Relaxed surfaces of BaLu2Se4 (Pnma)

Miller indices refer to the conventional cell with roughly a = 12.7 Å, b = 4.1 Å, c = 14.9 Å. A slab's termination, or an adsorbate's site, needn't be the most stable one. Unless it was free, the lattice is the bulk crystal's, which may come from another functional.

A (100) slab (4 Ba, 8 Lu and 16 Se atoms), relaxed in r2SCAN:
28
Lattice="4.1205 0 0 0 14.9292 0 0 0 28.2235" pbc="T T F"
Ba 3.09 2.601 8.283
Se 1.03 4.971 8.418
Se 1.03 0.301 9.291
Se 3.09 8.591 9.71
Lu 3.09 5.938 10.126
Lu 3.09 13.487 10.215
Se 1.03 11.772 10.627
Se 3.09 3.194 11.362
Lu 1.03 9.048 11.461
Se 1.03 6.321 12.023
Lu 1.03 1.524 12.131
Se 3.09 14.583 12.624
Se 3.09 9.794 13.452
Ba 1.03 12.376 14.014
Ba 3.09 4.912 14.21
Se 1.03 2.329 14.771
Se 1.03 7.118 15.6
Lu 3.09 8.988 16.092
Se 3.09 13.785 16.2
Lu 3.09 1.583 16.762
Se 1.03 10.658 16.862
Se 3.09 4.307 17.596
Lu 1.03 6.022 18.009
Lu 1.03 13.403 18.097
Se 1.03 1.127 18.514
Se 3.09 7.766 18.933
Se 3.09 12.436 19.806
Ba 1.03 10.066 19.94

A (001) slab (4 Ba, 8 Lu and 16 Se atoms), relaxed in r2SCAN:
28
Lattice="4.1205 0 0 0 12.6877 0 0 0 29.7257" pbc="T T F"
Se 1.03 6.281 8.012
Se 3.09 2.635 8.774
Ba 1.03 9.213 9.086
Lu 3.09 5.354 9.535
Lu 1.03 1.104 9.611
Se 3.09 11.719 9.698
Se 3.09 7.851 10.98
Se 1.03 4.73 11.55
Se 1.03 1.022 12.283
Lu 3.09 11.805 12.61
Lu 1.03 7.19 12.755
Se 1.03 10.035 13.382
Ba 3.09 3.297 13.599
Se 3.09 6.579 14.514
Se 3.09 0.235 15.212
Ba 3.09 9.641 16.127
Se 1.03 3.691 16.343
Lu 1.03 0.846 16.971
Lu 3.09 5.462 17.115
Se 1.03 7.366 17.443
Se 1.03 11.073 18.176
Se 3.09 1.508 18.745
Se 3.09 5.375 20.028
Lu 1.03 7.447 20.115
Lu 3.09 11.698 20.19
Ba 1.03 2.87 20.64
Se 3.09 8.979 20.951
Se 1.03 12.625 21.714

A (101) slab (8 Ba, 16 Lu and 32 Se atoms), relaxed in r2SCAN with the first 32 atoms held:
56
Lattice="4.1205 0 0 0 19.5923 0 0 0 36.1491" pbc="T T F"
Ba 3.09 19.511 12.318
Se 1.03 5.531 12.959
Lu 1.03 14.75 13.05
Se 1.03 12.044 13.895
Se 3.09 2.675 14.397
Lu 3.09 10.266 14.507
Se 1.03 18.868 14.806
Se 3.09 15.376 14.908
Se 1.03 8.5 15.292
Ba 3.09 5.941 15.525
Lu 1.03 1.784 16.054
Lu 3.09 17.809 16.422
Ba 1.03 13.651 16.951
Se 3.09 11.092 17.184
Se 1.03 4.216 17.568
Se 3.09 0.724 17.67
Lu 1.03 9.327 17.969
Se 1.03 16.917 18.079
Se 3.09 7.548 18.581
Lu 3.09 4.843 19.425
Se 3.09 14.062 19.517
Ba 1.03 0.082 20.158
Se 1.03 10.429 20.613
Lu 1.03 15.648 20.613
Se 3.09 2.548 20.976
Se 1.03 5.668 21.167
Lu 3.09 12.161 21.531
Se 3.09 17.38 21.531
Ba 3.09 8.135 21.986
Se 1.03 13.747 22.627
Lu 1.03 3.374 22.718
Se 1.03 0.668 23.563
Se 1.03 14.225 8.38
Lu 3.09 15.466 9.62
Se 3.09 5.927 9.784
Ba 1.03 11.573 10.484
Se 1.03 2.156 11.045
Lu 1.03 7.237 10.986
Se 1.03 16.896 11.161
Se 3.09 9.266 11.608
Se 3.09 13.665 11.563
Lu 3.09 3.881 11.747
Se 3.09 10.995 24.164
Lu 3.09 18.548 24.159
Se 1.03 7.299 24.394
Se 3.09 3.922 24.551
Se 1.03 16.708 24.784
Ba 3.09 14.213 25.113
Lu 1.03 9.607 25.66
Lu 3.09 6.315 26.292
Ba 1.03 2.329 26.54
Se 3.09 19.319 26.943
Se 3.09 8.943 27.294
Lu 1.03 17.313 27.396
Se 1.03 5.231 27.682
Se 3.09 15.676 28.009

A (111) slab (12 Ba, 24 Lu and 48 Se atoms), relaxed in r2SCAN:
84
Lattice="13.34 0 0 1.2727 15.435 0 0 0 27.2295" pbc="T T F"
Se 9.423 12.228 7.889
Se 12.958 0.357 8.22
Se 13.828 7.66 8.233
Se 6.793 8.973 8.491
Se 6.622 1.566 8.638
Lu 7.996 14.339 8.733
Ba 11.483 5.676 9.045
Se 4.15 6.103 9.102
Ba 12.039 13.653 9.221
Lu 2.97 14.525 9.169
Se 0.776 3.905 9.521
Se 5.568 13.599 9.492
Lu 13.932 9.843 9.63
Lu 8.946 10.079 9.615
Se 1.798 12.291 9.923
Ba 4.045 3.07 10.062
Se 10.192 2.856 10.184
Lu 6.48 6.857 10.205
Lu 1.795 6.318 10.367
Ba 4.755 10.542 10.393
Lu 12.726 1.83 10.629
Se 11.623 10.473 10.701
Se 9.117 7.549 10.998
Se 9.298 14.477 11.04
Lu 7.779 1.829 11.122
Se 1.782 0.439 11.384
Se 6.709 4.417 11.63
Se 2.007 8.886 11.596
Se 7.8 11.12 11.796
Se 12.634 6.52 11.977
Se 12.84 14.917 12.08
Lu 6.738 13.692 12.239
Se 5.485 8.038 12.42
Se 5.359 0.987 12.535
Ba 9.9 4.826 12.779
Se 2.852 4.98 12.758
Lu 1.879 13.617 12.771
Lu 12.838 9.059 13.085
Ba 10.724 12.501 13.15
Se 12.785 2.911 13.307
Se 4.442 12.562 13.261
Lu 7.995 8.824 13.376
Lu 5.345 5.616 13.853
Se 13.895 11.529 13.923
Se 8.898 1.878 13.969
Ba 2.616 1.939 14.079
Lu 0.502 5.381 14.145
Lu 11.461 0.823 14.459
Se 10.488 9.46 14.472
Ba 3.44 9.614 14.45
Se 7.981 13.453 14.695
Se 7.855 6.402 14.81
Lu 6.602 0.748 14.99
Se 1.772 14.958 15.15
Se 0.706 7.92 15.253
Se 5.539 3.32 15.434
Se 11.333 5.554 15.633
Se 6.631 10.023 15.599
Se 11.558 14.001 15.846
Lu 5.561 12.611 16.108
Se 4.222 6.891 16.232
Se 5.315 15.398 16.19
Se 1.717 3.967 16.528
Lu 13.954 12.61 16.6
Ba 8.585 3.898 16.837
Lu 11.545 8.122 16.863
Lu 6.86 7.583 17.025
Se 3.148 11.584 17.045
Ba 9.295 11.37 17.168
Se 11.542 2.149 17.307
Lu 4.394 4.361 17.615
Lu 12.748 4.597 17.6
Se 7.772 0.841 17.737
Se 12.564 10.535 17.709
Ba 1.301 0.787 18.009
Se 9.19 8.337 18.128
Lu 11.643 15.35 18.061
Ba 1.857 8.764 18.184
Lu 5.344 0.101 18.497
Se 6.718 12.874 18.592
Se 6.547 5.467 18.739
Se 12.852 6.78 18.997
Se 13.722 14.083 19.01
Se 3.917 2.212 19.34
